Relaxed surfaces of Ti5N2 (C2/c)

Miller indices refer to the conventional cell with roughly a = 13.3 Å, b = 5.0 Å, c = 5.8 Å, beta = 104.3°. A slab's termination, or an adsorbate's site, needn't be the most stable one. Unless it was free, the lattice is the bulk crystal's, which may come from another functional.

A (112) slab with N added as an adsorbate (17 N and 40 Ti atoms), relaxed in RPBE with the first 41 atoms held:
57
Lattice="7.1566 0 0 -2.2263 11.4101 0 0 0 23.9601" pbc="T T F"
N 1.461 4.411 6.698
N 1.46 0.611 7.038
N 4.872 5.241 7.093
Ti 2.862 5.59 7.149
Ti 6.581 0.952 7.16
Ti 0.876 7.847 7.166
Ti 4.605 3.201 7.313
Ti -1.005 10.026 7.271
Ti 1.749 2.607 7.359
Ti 3.536 0.428 7.503
Ti -0.264 4.904 7.483
Ti 5.259 7.24 7.477
Ti 3.256 9.439 7.564
N 5.069 1.551 8.4
N -0.512 8.462 8.476
Ti 1.308 0.592 9.314
Ti 6.507 2.725 9.428
Ti 4.795 5.153 9.373
Ti 1.006 9.629 9.373
N -0.244 4.75 9.53
Ti 2.817 7.304 9.477
Ti -0.034 6.819 9.632
N 3.113 9.367 9.584
Ti 5.646 0.021 9.673
Ti 1.844 4.55 9.759
Ti 5.177 9.021 9.805
Ti 3.673 2.131 9.852
N -0.081 1.17 10.741
N 3.317 5.683 10.72
Ti -0.437 4.722 11.608
Ti 1.392 2.303 11.701
Ti 2.99 9.242 11.655
Ti 3.27 0.034 11.828
Ti 4.747 6.832 11.787
N 3.48 2.103 11.931
N 5.054 8.896 11.876
Ti 3.885 4.128 12.033
Ti -1.808 10.959 11.983
Ti 5.598 1.699 12.087
Ti 1.928 6.261 12.147
Ti 0.004 8.634 12.087
N 1.541 9.827 13.022
N 5.315 5.317 13.056
Ti 4.904 8.808 13.9
Ti 3.484 1.946 13.987
Ti -0.301 6.421 13.959
Ti 3.047 11.019 13.968
Ti 1.48 4.248 14.099
Ti 5.749 3.693 14.158
Ti 2.002 8.238 14.181
Ti 0.053 10.485 14.205
Ti 0.316 1.319 14.345
Ti 3.799 5.911 14.303
N -2.017 10.746 14.345
N 5.494 1.661 14.362
N 1.768 6.244 14.424
N 1.788 2.472 14.792

A (510) slab (16 N and 40 Ti atoms), relaxed in r2SCAN:
56
Lattice="5.7289 0 0 -1.6049 14.0283 0 0 0 23.852" pbc="T T F"
N 1.39 1.666 8.248
Ti 0.511 3.445 8.267
N 4.49 4.1 8.329
N 3.813 10.147 8.414
Ti 5.342 0.658 8.473
Ti 2.12 9.008 8.485
Ti 2.756 11.867 8.55
Ti 1.058 6.343 8.568
Ti 2.467 0.036 8.735
Ti 3.178 2.711 8.659
Ti 3.848 5.842 8.739
Ti -0.748 8.522 8.695
Ti -0.19 11.235 8.825
N 0.935 7.946 9.724
N 2.594 13.536 9.672
Ti 1.144 1.855 10.507
Ti 1.995 4.61 10.541
Ti -1.371 13.01 10.594
Ti 4.949 4.011 10.713
N 3.782 5.71 10.745
Ti 3.705 10.143 10.669
Ti 2.629 7.419 10.776
N -0.287 11.275 10.858
Ti 1.463 12.363 10.926
Ti 3.952 1.105 10.958
Ti -0.248 6.886 11.04
Ti 0.83 9.566 10.973
N 0.871 3.431 11.826
N 2.562 9.097 12.026
Ti 3.681 5.643 12.812
Ti 1.97 0.166 12.926
Ti 2.604 2.962 12.879
Ti -0.519 11.423 12.894
N 3.721 1.253 12.994
Ti 0.804 5.109 13.076
N -0.349 6.818 13.107
Ti 4.213 8.517 13.139
Ti -0.272 2.385 13.183
Ti 1.439 7.918 13.311
Ti 2.29 10.674 13.345
Ti 3.199 13.547 13.258
N 2.499 4.583 14.128
N -0.765 13.02 14.18
Ti 3.623 1.293 15.026
Ti -0.415 6.686 15.113
Ti 0.966 12.493 15.117
Ti 4.182 4.006 15.157
Ti 0.256 9.817 15.193
Ti 0.677 0.661 15.302
Ti 2.375 6.185 15.284
N 5.35 2.382 15.438
Ti 1.313 3.521 15.367
Ti 3.82 11.871 15.379
N 4.672 8.429 15.523
Ti 2.922 9.083 15.585
N 2.043 10.862 15.604

A (510) slab with Cl added as an adsorbate (1 Cl, 32 N and 80 Ti atoms), relaxed in r2SCAN with the first 58 atoms held:
113
Lattice="11.4577 0 0 -1.6049 14.0283 0 0 0 23.852" pbc="T T F"
N 1.39 1.666 6.998
N 7.119 1.666 6.998
Ti 0.511 3.445 7.017
Ti 6.24 3.445 7.017
N 4.49 4.1 7.079
N 10.219 4.1 7.079
Ti 5.342 0.658 7.223
Ti 11.071 0.658 7.223
Ti 2.12 9.008 7.235
Ti 7.849 9.008 7.235
N 3.813 10.147 7.164
N 9.541 10.147 7.164
Ti 1.058 6.343 7.318
Ti 6.787 6.343 7.318
Ti 2.756 11.867 7.3
Ti 8.485 11.867 7.3
Ti 3.178 2.711 7.409
Ti 8.907 2.711 7.409
Ti -0.748 8.522 7.445
Ti 4.98 8.522 7.445
Ti 2.467 0.036 7.485
Ti 8.196 0.036 7.485
Ti 3.848 5.842 7.489
Ti 9.577 5.842 7.489
Ti -0.19 11.235 7.575
Ti 5.539 11.235 7.575
N 2.594 13.536 8.422
N 8.323 13.536 8.422
N 0.935 7.946 8.474
N 6.664 7.946 8.474
Ti 1.144 1.855 9.257
Ti 6.873 1.855 9.257
Ti 1.995 4.61 9.291
Ti 7.723 4.61 9.291
Ti -1.371 13.01 9.344
Ti 4.358 13.01 9.344
Ti 3.705 10.143 9.419
Ti 9.434 10.143 9.419
Ti 4.949 4.011 9.463
Ti 10.678 4.011 9.463
N 3.782 5.71 9.495
N 9.511 5.71 9.495
Ti 2.629 7.419 9.526
Ti 8.358 7.419 9.526
N -0.287 11.275 9.608
N 5.442 11.275 9.608
Ti 3.952 1.105 9.708
Ti 9.681 1.105 9.708
Ti 0.83 9.566 9.723
Ti 6.558 9.566 9.723
Ti 1.463 12.363 9.676
Ti 7.192 12.363 9.676
Ti -0.248 6.886 9.79
Ti 5.481 6.886 9.79
N 0.871 3.431 10.576
N 6.6 3.431 10.576
N 2.562 9.097 10.776
N 8.291 9.097 10.776
Ti 2.611 2.968 11.621
Ti 8.336 2.966 11.621
Ti 3.683 5.648 11.558
Ti 9.413 5.64 11.558
Ti 5.212 11.421 11.641
Ti 1.964 0.168 11.709
Ti 7.692 0.167 11.674
N 3.722 1.254 11.741
N 9.448 1.252 11.74
Ti -0.518 11.428 11.653
Ti 0.808 5.108 11.822
Ti 6.533 5.109 11.825
Ti -0.274 2.39 11.923
Ti 5.462 2.385 11.93
N -0.346 6.814 11.854
N 5.381 6.819 11.856
Ti 4.214 8.517 11.886
Ti 9.943 8.507 11.877
Ti 3.188 13.541 12.01
Ti 1.44 7.91 12.054
Ti 7.167 7.916 12.058
Ti 2.276 10.669 12.093
Ti 8.019 10.667 12.092
Ti 8.922 13.545 12.059
N 2.509 4.589 12.868
N 8.228 4.583 12.874
N -0.771 13.014 12.944
N 4.952 13.016 12.929
Ti 3.622 1.324 13.763
Ti 9.344 1.303 13.764
Ti 6.689 12.486 13.847
Ti 4.189 4.012 13.9
Ti 9.912 4.008 13.903
Ti -0.406 6.673 13.862
Ti 5.316 6.686 13.862
Ti 0.244 9.798 13.922
Ti 5.988 9.809 13.938
Ti 0.959 12.473 13.883
Ti 6.397 0.656 14.05
Ti 2.378 6.185 14.034
Ti 8.107 6.186 14.03
Ti 0.663 0.702 14.107
Ti 1.331 3.526 14.107
Ti 7.047 3.519 14.114
Ti 3.807 11.858 14.118
N 5.353 2.382 14.187
N 11.084 2.39 14.173
Ti 9.523 11.84 14.208
N 4.675 8.426 14.279
N 10.404 8.404 14.282
Ti 2.92 9.072 14.328
Ti 8.664 9.077 14.335
N 7.765 10.856 14.349
N 2.024 10.842 14.352
Cl -0.636 13.102 15.919

A (510) slab with Cl added as an adsorbate (1 Cl, 32 N and 80 Ti atoms), relaxed in r2SCAN with the first 58 atoms held:
113
Lattice="11.4577 0 0 -1.6049 14.0283 0 0 0 23.852" pbc="T T F"
N 1.39 1.666 6.998
N 7.119 1.666 6.998
Ti 0.511 3.445 7.017
Ti 6.24 3.445 7.017
N 4.49 4.1 7.079
N 10.219 4.1 7.079
Ti 5.342 0.658 7.223
Ti 11.071 0.658 7.223
Ti 2.12 9.008 7.235
Ti 7.849 9.008 7.235
N 3.813 10.147 7.164
N 9.541 10.147 7.164
Ti 1.058 6.343 7.318
Ti 6.787 6.343 7.318
Ti 2.756 11.867 7.3
Ti 8.485 11.867 7.3
Ti 3.178 2.711 7.409
Ti 8.907 2.711 7.409
Ti -0.748 8.522 7.445
Ti 4.98 8.522 7.445
Ti 2.467 0.036 7.485
Ti 8.196 0.036 7.485
Ti 3.848 5.842 7.489
Ti 9.577 5.842 7.489
Ti -0.19 11.235 7.575
Ti 5.539 11.235 7.575
N 2.594 13.536 8.422
N 8.323 13.536 8.422
N 0.935 7.946 8.474
N 6.664 7.946 8.474
Ti 1.144 1.855 9.257
Ti 6.873 1.855 9.257
Ti 1.995 4.61 9.291
Ti 7.723 4.61 9.291
Ti -1.371 13.01 9.344
Ti 4.358 13.01 9.344
Ti 3.705 10.143 9.419
Ti 9.434 10.143 9.419
Ti 4.949 4.011 9.463
Ti 10.678 4.011 9.463
N 3.782 5.71 9.495
N 9.511 5.71 9.495
Ti 2.629 7.419 9.526
Ti 8.358 7.419 9.526
N -0.287 11.275 9.608
N 5.442 11.275 9.608
Ti 3.952 1.105 9.708
Ti 9.681 1.105 9.708
Ti 0.83 9.566 9.723
Ti 6.558 9.566 9.723
Ti 1.463 12.363 9.676
Ti 7.192 12.363 9.676
Ti -0.248 6.886 9.79
Ti 5.481 6.886 9.79
N 0.871 3.431 10.576
N 6.6 3.431 10.576
N 2.562 9.097 10.776
N 8.291 9.097 10.776
Ti 2.607 2.968 11.63
Ti 8.34 2.967 11.623
Ti 3.679 5.648 11.561
Ti 9.41 5.642 11.565
Ti -0.517 11.426 11.642
Ti 5.21 11.424 11.643
Ti 1.967 0.171 11.677
Ti 7.694 0.168 11.678
N 3.721 1.252 11.746
N 9.448 1.251 11.743
Ti 0.809 5.108 11.816
Ti 6.526 5.105 11.831
Ti 5.461 2.376 11.931
Ti 11.182 2.387 11.928
N -0.35 6.82 11.869
N 5.381 6.819 11.857
Ti 4.218 8.518 11.881
Ti 9.943 8.521 11.883
Ti 3.197 13.544 12.007
Ti 8.926 13.544 12.006
Ti 1.445 7.915 12.069
Ti 7.169 7.912 12.063
Ti 2.292 10.67 12.094
Ti 8.018 10.674 12.091
N 2.513 4.58 12.883
N 8.229 4.579 12.882
N -0.767 13.019 12.928
N 4.962 13.016 12.93
Ti 3.616 1.299 13.78
Ti 9.345 1.296 13.772
Ti 4.208 4.007 13.885
Ti 9.891 3.99 13.942
Ti -0.428 6.691 13.873
Ti 5.303 6.7 13.869
Ti 0.262 9.826 13.933
Ti 5.994 9.819 13.938
Ti 0.968 12.49 13.862
Ti 6.695 12.492 13.866
Ti 2.381 6.177 14.043
Ti 8.083 6.173 14.036
Ti 6.394 0.649 14.058
Ti 0.677 0.656 14.052
Ti 1.325 3.496 14.116
Ti 7.053 3.505 14.119
Ti 3.818 11.866 14.129
Ti 9.549 11.867 14.125
N 5.352 2.374 14.19
N 11.072 2.357 14.17
N 4.687 8.442 14.308
N 10.401 8.439 14.251
Ti 2.93 9.07 14.323
Ti 8.646 9.076 14.322
N 2.044 10.857 14.354
N 7.775 10.861 14.353
Cl 0.548 5.272 15.681

A (100) slab with Cl added as an adsorbate (1 Cl, 32 N and 80 Ti atoms), relaxed in r2SCAN with the first 60 atoms held:
113
Lattice="-11.4577 0 0 -5.7289 -9.9736 0 0 0 27.5635" pbc="T T F"
Ti -10.093 -5.146 6.367
Ti -4.364 -5.146 6.367
Ti -12.957 -4.828 6.367
Ti -7.229 -4.828 6.367
Ti -14.695 -7.658 7.381
Ti -8.966 -7.658 7.381
Ti -11.898 -7.141 7.443
Ti -6.169 -7.141 7.443
Ti -9.033 -2.833 7.443
Ti -3.304 -2.833 7.443
Ti -11.83 -2.316 7.381
Ti -6.102 -2.316 7.381
N -13.086 -8.765 7.92
N -7.357 -8.765 7.92
N -10.222 -1.208 7.92
N -4.493 -1.208 7.92
N -10.189 -6.209 8.064
N -4.46 -6.209 8.064
N -13.053 -3.765 8.064
N -7.324 -3.765 8.064
Ti -11.381 -9.665 8.718
Ti -5.652 -9.665 8.718
Ti -8.517 -0.309 8.718
Ti -2.788 -0.309 8.718
Ti -14.209 -5.3 8.808
Ti -8.48 -5.3 8.808
Ti -11.345 -4.674 8.808
Ti -5.616 -4.674 8.808
Ti -13.164 -7.784 9.885
Ti -7.435 -7.784 9.885
Ti -10.296 -7.174 9.891
Ti -4.567 -7.174 9.891
Ti -7.432 -2.8 9.891
Ti -1.703 -2.8 9.891
Ti -10.3 -2.19 9.885
Ti -4.571 -2.19 9.885
N -11.464 -8.706 10.592
N -5.735 -8.706 10.592
N -8.599 -1.268 10.592
N -2.87 -1.268 10.592
N -14.319 -6.277 10.659
N -8.59 -6.277 10.659
N -11.455 -3.696 10.659
N -5.726 -3.696 10.659
Ti -15.509 -9.69 11.203
Ti -9.78 -9.69 11.203
Ti -12.606 -5.289 11.248
Ti -6.878 -5.289 11.248
Ti -9.742 -4.685 11.248
Ti -4.013 -4.685 11.248
Ti -6.915 -0.284 11.203
Ti -1.186 -0.284 11.203
Ti -11.63 -7.843 12.532
Ti -5.902 -7.843 12.532
Ti -14.495 -7.169 12.532
Ti -8.766 -7.169 12.532
Ti -11.63 -2.804 12.532
Ti -5.902 -2.804 12.532
Ti -8.766 -2.131 12.532
Ti -3.037 -2.131 12.532
Ti -10.658 -5.29 13.814
Ti -4.923 -5.289 13.822
Ti -13.52 -4.683 13.819
Ti -7.792 -4.68 13.81
Ti -13.481 -9.689 13.859
Ti -7.753 -9.692 13.859
Ti -10.614 -0.284 13.86
Ti -4.89 -0.286 13.862
N -14.668 -6.279 14.412
N -8.945 -6.275 14.398
N -11.804 -3.696 14.405
N -6.077 -3.695 14.405
N -11.802 -8.703 14.47
N -6.067 -8.71 14.464
N -8.929 -1.265 14.472
N -3.207 -1.271 14.469
Ti -15.827 -7.789 15.171
Ti -10.099 -7.789 15.169
Ti -12.972 -7.173 15.188
Ti -7.24 -7.175 15.153
Ti -10.1 -2.794 15.172
Ti -4.368 -2.804 15.179
Ti -7.228 -2.186 15.18
Ti -1.502 -2.188 15.175
Ti -9.057 -5.303 16.244
Ti -11.883 -9.655 16.348
Ti -6.151 -9.668 16.34
Ti -3.322 -5.306 16.263
Ti -11.914 -4.667 16.257
Ti -6.191 -4.666 16.254
Ti -9.004 -0.298 16.35
Ti -3.287 -0.315 16.341
N -13.055 -6.208 17.022
N -7.355 -6.205 16.976
N -10.199 -3.756 16.995
N -4.487 -3.778 17.013
N -15.9 -8.755 17.144
N -10.169 -8.772 17.139
N -7.305 -1.205 17.149
N -1.582 -1.214 17.141
Ti -5.667 -7.152 17.574
Ti -11.327 -7.123 17.587
Ti -8.489 -2.834 17.612
Ti -2.771 -2.836 17.607
Ti -8.565 -7.662 17.673
Ti -14.314 -7.633 17.738
Ti -11.441 -2.33 17.699
Ti -5.699 -2.311 17.681
Ti -7.441 -5.159 18.686
Ti -13.088 -5.098 18.708
Ti -4.555 -4.875 18.703
Ti -10.275 -4.826 18.688
Cl -14.652 -6.452 20.073

A (100) slab with Cl added as an adsorbate (1 Cl, 32 N and 80 Ti atoms), relaxed in r2SCAN with the first 60 atoms held:
113
Lattice="-11.4577 0 0 -5.7289 -9.9736 0 0 0 27.5635" pbc="T T F"
Ti -10.093 -5.146 6.367
Ti -4.364 -5.146 6.367
Ti -12.957 -4.828 6.367
Ti -7.229 -4.828 6.367
Ti -14.695 -7.658 7.381
Ti -8.966 -7.658 7.381
Ti -11.898 -7.141 7.443
Ti -6.169 -7.141 7.443
Ti -9.033 -2.833 7.443
Ti -3.304 -2.833 7.443
Ti -11.83 -2.316 7.381
Ti -6.102 -2.316 7.381
N -13.086 -8.765 7.92
N -7.357 -8.765 7.92
N -10.222 -1.208 7.92
N -4.493 -1.208 7.92
N -10.189 -6.209 8.064
N -4.46 -6.209 8.064
N -13.053 -3.765 8.064
N -7.324 -3.765 8.064
Ti -11.381 -9.665 8.718
Ti -5.652 -9.665 8.718
Ti -8.517 -0.309 8.718
Ti -2.788 -0.309 8.718
Ti -14.209 -5.3 8.808
Ti -8.48 -5.3 8.808
Ti -11.345 -4.674 8.808
Ti -5.616 -4.674 8.808
Ti -13.164 -7.784 9.885
Ti -7.435 -7.784 9.885
Ti -10.296 -7.174 9.891
Ti -4.567 -7.174 9.891
Ti -7.432 -2.8 9.891
Ti -1.703 -2.8 9.891
Ti -10.3 -2.19 9.885
Ti -4.571 -2.19 9.885
N -11.464 -8.706 10.592
N -5.735 -8.706 10.592
N -8.599 -1.268 10.592
N -2.87 -1.268 10.592
N -14.319 -6.277 10.659
N -8.59 -6.277 10.659
N -11.455 -3.696 10.659
N -5.726 -3.696 10.659
Ti -15.509 -9.69 11.203
Ti -9.78 -9.69 11.203
Ti -12.606 -5.289 11.248
Ti -6.878 -5.289 11.248
Ti -9.742 -4.685 11.248
Ti -4.013 -4.685 11.248
Ti -6.915 -0.284 11.203
Ti -1.186 -0.284 11.203
Ti -11.63 -7.843 12.532
Ti -5.902 -7.843 12.532
Ti -14.495 -7.169 12.532
Ti -8.766 -7.169 12.532
Ti -11.63 -2.804 12.532
Ti -5.902 -2.804 12.532
Ti -8.766 -2.131 12.532
Ti -3.037 -2.131 12.532
Ti -10.656 -5.291 13.817
Ti -4.927 -5.29 13.818
Ti -13.524 -4.677 13.818
Ti -7.789 -4.683 13.814
Ti -13.49 -9.683 13.861
Ti -7.759 -9.688 13.861
Ti -10.621 -0.284 13.859
Ti -4.898 -0.287 13.863
N -14.673 -6.27 14.407
N -8.94 -6.277 14.403
N -11.807 -3.697 14.406
N -6.078 -3.697 14.406
N -11.802 -8.702 14.47
N -6.068 -8.706 14.467
N -8.935 -1.271 14.467
N -3.208 -1.268 14.465
Ti -15.819 -7.783 15.181
Ti -10.092 -7.789 15.171
Ti -12.959 -7.157 15.157
Ti -7.23 -7.171 15.167
Ti -10.095 -2.808 15.169
Ti -4.366 -2.808 15.167
Ti -7.226 -2.185 15.176
Ti -1.502 -2.187 15.176
Ti -6.159 -9.656 16.343
Ti -9.053 -5.307 16.252
Ti -3.323 -5.31 16.273
Ti -11.918 -4.668 16.261
Ti -6.184 -4.666 16.262
Ti -9.028 -0.33 16.344
Ti -3.296 -0.321 16.343
Ti -11.896 -9.642 16.351
N -13.057 -6.203 17.007
N -7.339 -6.207 16.989
N -10.202 -3.769 17
N -4.484 -3.768 16.998
N -15.906 -8.771 17.146
N -10.174 -8.769 17.141
N -7.316 -1.202 17.143
N -1.579 -1.204 17.144
Ti -14.239 -7.711 17.619
Ti -11.348 -7.137 17.608
Ti -5.641 -7.149 17.613
Ti -8.489 -2.837 17.614
Ti -2.772 -2.821 17.587
Ti -8.558 -7.666 17.678
Ti -11.416 -2.31 17.667
Ti -5.685 -2.292 17.665
Ti -7.443 -5.176 18.698
Ti -10.285 -4.831 18.695
Ti -13.183 -5.188 18.766
Ti -4.555 -4.761 18.762
Cl -3.177 -5.24 20.688

A (100) slab with Cl added as an adsorbate (1 Cl, 32 N and 80 Ti atoms), relaxed in r2SCAN with the first 60 atoms held:
113
Lattice="-11.4577 0 0 -5.7289 -9.9736 0 0 0 27.5635" pbc="T T F"
Ti -10.093 -5.146 6.367
Ti -4.364 -5.146 6.367
Ti -12.957 -4.828 6.367
Ti -7.229 -4.828 6.367
Ti -14.695 -7.658 7.381
Ti -8.966 -7.658 7.381
Ti -11.898 -7.141 7.443
Ti -6.169 -7.141 7.443
Ti -9.033 -2.833 7.443
Ti -3.304 -2.833 7.443
Ti -11.83 -2.316 7.381
Ti -6.102 -2.316 7.381
N -13.086 -8.765 7.92
N -7.357 -8.765 7.92
N -10.222 -1.208 7.92
N -4.493 -1.208 7.92
N -10.189 -6.209 8.064
N -4.46 -6.209 8.064
N -13.053 -3.765 8.064
N -7.324 -3.765 8.064
Ti -11.381 -9.665 8.718
Ti -5.652 -9.665 8.718
Ti -8.517 -0.309 8.718
Ti -2.788 -0.309 8.718
Ti -14.209 -5.3 8.808
Ti -8.48 -5.3 8.808
Ti -11.345 -4.674 8.808
Ti -5.616 -4.674 8.808
Ti -13.164 -7.784 9.885
Ti -7.435 -7.784 9.885
Ti -10.296 -7.174 9.891
Ti -4.567 -7.174 9.891
Ti -7.432 -2.8 9.891
Ti -1.703 -2.8 9.891
Ti -10.3 -2.19 9.885
Ti -4.571 -2.19 9.885
N -11.464 -8.706 10.592
N -5.735 -8.706 10.592
N -8.599 -1.268 10.592
N -2.87 -1.268 10.592
N -14.319 -6.277 10.659
N -8.59 -6.277 10.659
N -11.455 -3.696 10.659
N -5.726 -3.696 10.659
Ti -15.509 -9.69 11.203
Ti -9.78 -9.69 11.203
Ti -12.606 -5.289 11.248
Ti -6.878 -5.289 11.248
Ti -9.742 -4.685 11.248
Ti -4.013 -4.685 11.248
Ti -6.915 -0.284 11.203
Ti -1.186 -0.284 11.203
Ti -11.63 -7.843 12.532
Ti -5.902 -7.843 12.532
Ti -14.495 -7.169 12.532
Ti -8.766 -7.169 12.532
Ti -11.63 -2.804 12.532
Ti -5.902 -2.804 12.532
Ti -8.766 -2.131 12.532
Ti -3.037 -2.131 12.532
Ti -10.659 -5.294 13.812
Ti -4.918 -5.291 13.823
Ti -13.52 -4.692 13.829
Ti -7.791 -4.683 13.812
Ti -13.485 -9.691 13.853
Ti -7.758 -9.685 13.859
Ti -10.624 -0.288 13.857
Ti -4.887 -0.287 13.856
N -14.665 -6.291 14.422
N -8.944 -6.274 14.4
N -11.808 -3.702 14.409
N -6.075 -3.695 14.4
N -11.798 -8.702 14.462
N -6.073 -8.706 14.466
N -8.935 -1.27 14.462
N -3.205 -1.271 14.469
Ti -15.829 -7.793 15.167
Ti -10.094 -7.785 15.173
Ti -12.958 -7.178 15.198
Ti -7.234 -7.166 15.165
Ti -10.098 -2.807 15.162
Ti -4.362 -2.809 15.169
Ti -7.228 -2.186 15.171
Ti -1.497 -2.183 15.169
Ti -9.05 -5.299 16.249
Ti -11.888 -9.654 16.328
Ti -6.162 -9.658 16.341
Ti -3.329 -5.318 16.276
Ti -11.919 -4.681 16.26
Ti -6.19 -4.659 16.253
Ti -9.025 -0.319 16.327
Ti -3.291 -0.315 16.341
N -13.073 -6.218 17.016
N -7.341 -6.198 16.988
N -10.203 -3.761 16.983
N -4.472 -3.759 16.991
N -15.917 -8.763 17.136
N -10.175 -8.767 17.135
N -7.315 -1.186 17.143
N -1.585 -1.209 17.138
Ti -5.638 -7.131 17.611
Ti -8.492 -2.819 17.61
Ti -2.764 -2.824 17.629
Ti -14.316 -7.728 17.71
Ti -8.557 -7.658 17.663
Ti -11.35 -7.167 17.66
Ti -11.425 -2.314 17.671
Ti -5.695 -2.293 17.663
Ti -13.147 -5.164 18.718
Ti -7.436 -5.153 18.691
Ti -10.276 -4.781 18.691
Ti -4.601 -4.764 18.699
Cl -12.881 -7.504 19.709

A (112) slab with Cl added as an adsorbate (1 Cl, 16 N and 40 Ti atoms), relaxed in r2SCAN with the first 29 atoms held:
57
Lattice="7.0824 0 0 -2.2131 11.2869 0 0 0 23.8804" pbc="T T F"
N 1.485 4.368 6.762
N 1.451 0.597 7.035
Ti 6.522 0.941 7.147
N 4.83 5.185 7.097
Ti 0.874 7.77 7.135
Ti 2.847 5.575 7.167
Ti 4.554 3.166 7.317
Ti -0.997 9.907 7.267
Ti 1.752 2.565 7.356
Ti 3.518 0.415 7.488
Ti -0.25 4.851 7.475
Ti 5.224 7.166 7.461
Ti 3.229 9.309 7.554
N 5.029 1.527 8.377
N -0.484 8.365 8.455
Ti 1.312 0.585 9.281
Ti 4.764 5.099 9.35
Ti 1.007 9.527 9.346
Ti 6.449 2.69 9.401
N -0.219 4.69 9.495
Ti 2.805 7.217 9.476
Ti 5.612 0.009 9.635
Ti -0.009 6.739 9.594
N 3.095 9.257 9.555
Ti 1.856 4.486 9.711
Ti 3.651 2.089 9.829
Ti 5.139 8.912 9.772
N -0.058 1.156 10.693
N 3.306 5.606 10.687
Ti -0.4 4.669 11.551
Ti 2.974 9.149 11.612
Ti 1.396 2.278 11.665
Ti 4.714 6.756 11.745
Ti 3.263 0.014 11.794
N 5.017 8.794 11.84
N 3.474 2.066 11.883
Ti -1.758 10.828 11.873
Ti 5.568 1.649 12.037
Ti 3.882 4.07 11.974
Ti 1.932 6.177 12.098
Ti 0.029 8.523 12.054
N 1.522 9.695 12.947
N 5.301 5.232 12.998
Ti 4.886 8.744 13.844
Ti 3.495 1.908 13.894
Ti -0.277 6.348 13.888
Ti 1.48 4.194 14.023
Ti 2.877 10.881 13.984
Ti 5.775 3.596 14.065
Ti 2.025 8.135 14.108
Ti 0.415 1.15 14.244
Ti 3.803 5.825 14.22
N 5.497 1.586 14.263
N 1.795 6.161 14.341
Ti 0.155 10.259 14.302
N 1.76 2.394 14.599
Cl -1.927 10.436 15.762

A (112) slab with Cl added as an adsorbate (1 Cl, 16 N and 40 Ti atoms), relaxed in r2SCAN with the first 29 atoms held:
57
Lattice="7.0824 0 0 -2.2131 11.2869 0 0 0 23.8804" pbc="T T F"
N 1.485 4.368 6.762
N 1.451 0.597 7.035
Ti 6.522 0.941 7.147
N 4.83 5.185 7.097
Ti 0.874 7.77 7.135
Ti 2.847 5.575 7.167
Ti 4.554 3.166 7.317
Ti -0.997 9.907 7.267
Ti 1.752 2.565 7.356
Ti 3.518 0.415 7.488
Ti -0.25 4.851 7.475
Ti 5.224 7.166 7.461
Ti 3.229 9.309 7.554
N 5.029 1.527 8.377
N -0.484 8.365 8.455
Ti 1.312 0.585 9.281
Ti 4.764 5.099 9.35
Ti 1.007 9.527 9.346
Ti 6.449 2.69 9.401
N -0.219 4.69 9.495
Ti 2.805 7.217 9.476
Ti 5.612 0.009 9.635
Ti -0.009 6.739 9.594
N 3.095 9.257 9.555
Ti 1.856 4.486 9.711
Ti 3.651 2.089 9.829
Ti 5.139 8.912 9.772
N -0.058 1.156 10.693
N 3.306 5.606 10.687
Ti 1.405 2.271 11.642
Ti -0.408 4.67 11.559
Ti 2.974 9.141 11.607
Ti 3.262 0.023 11.769
Ti 4.706 6.754 11.763
N 5.019 8.795 11.825
N 3.474 2.069 11.879
Ti -1.774 10.84 11.911
Ti 5.568 1.67 12.026
Ti 3.873 4.072 11.998
Ti 0.018 8.53 12.036
Ti 1.92 6.187 12.082
N 1.513 9.695 12.922
N 5.292 5.234 12.996
Ti 4.86 8.774 13.818
Ti 3.497 1.904 13.895
Ti -0.265 6.329 13.887
Ti 2.894 10.887 13.915
Ti 1.5 4.176 13.955
Ti 5.752 3.607 14.145
Ti 2.002 8.148 14.104
Ti 0.407 1.225 14.216
Ti 0.147 10.303 14.229
N 5.501 1.594 14.276
Ti 3.755 5.838 14.268
N 1.78 6.154 14.321
N 1.786 2.409 14.654
Cl 5.406 5.24 15.977

A (112) slab (16 N and 40 Ti atoms), relaxed in r2SCAN with the first 29 atoms held:
56
Lattice="7.0824 0 0 -2.2131 11.2869 0 0 0 23.8804" pbc="T T F"
N 1.485 4.368 6.762
N 1.451 0.597 7.035
Ti 6.522 0.941 7.147
N 4.83 5.185 7.097
Ti 0.874 7.77 7.135
Ti 2.847 5.575 7.167
Ti 4.554 3.166 7.317
Ti -0.997 9.907 7.267
Ti 1.752 2.565 7.356
Ti 3.518 0.415 7.488
Ti -0.25 4.851 7.475
Ti 5.224 7.166 7.461
Ti 3.229 9.309 7.554
N 5.029 1.527 8.377
N -0.484 8.365 8.455
Ti 1.312 0.585 9.281
Ti 4.764 5.099 9.35
Ti 1.007 9.527 9.346
Ti 6.449 2.69 9.401
N -0.219 4.69 9.495
Ti 2.805 7.217 9.476
Ti 5.612 0.009 9.635
Ti -0.009 6.739 9.594
N 3.095 9.257 9.555
Ti 1.856 4.486 9.711
Ti 3.651 2.089 9.829
Ti 5.139 8.912 9.772
N -0.058 1.156 10.693
N 3.306 5.606 10.687
Ti -0.403 4.673 11.552
Ti 2.98 9.139 11.609
Ti 1.391 2.278 11.671
Ti 4.716 6.754 11.747
Ti 3.256 0.024 11.789
N 5.024 8.791 11.824
N 3.465 2.073 11.886
Ti -1.768 10.831 11.9
Ti 5.565 1.663 12.028
Ti 3.884 4.072 11.98
Ti 0.028 8.521 12.035
Ti 1.936 6.177 12.099
N 1.52 9.684 12.926
N 5.302 5.235 13.006
Ti 4.891 8.745 13.825
Ti 3.501 1.91 13.905
Ti -0.268 6.348 13.891
Ti 2.893 10.884 13.922
Ti 1.496 4.198 14.023
Ti 5.78 3.592 14.062
Ti 2.034 8.141 14.113
Ti 0.404 1.179 14.207
Ti 3.807 5.818 14.235
Ti 0.16 10.276 14.247
N 5.505 1.576 14.282
N 1.798 6.165 14.344
N 1.764 2.394 14.612
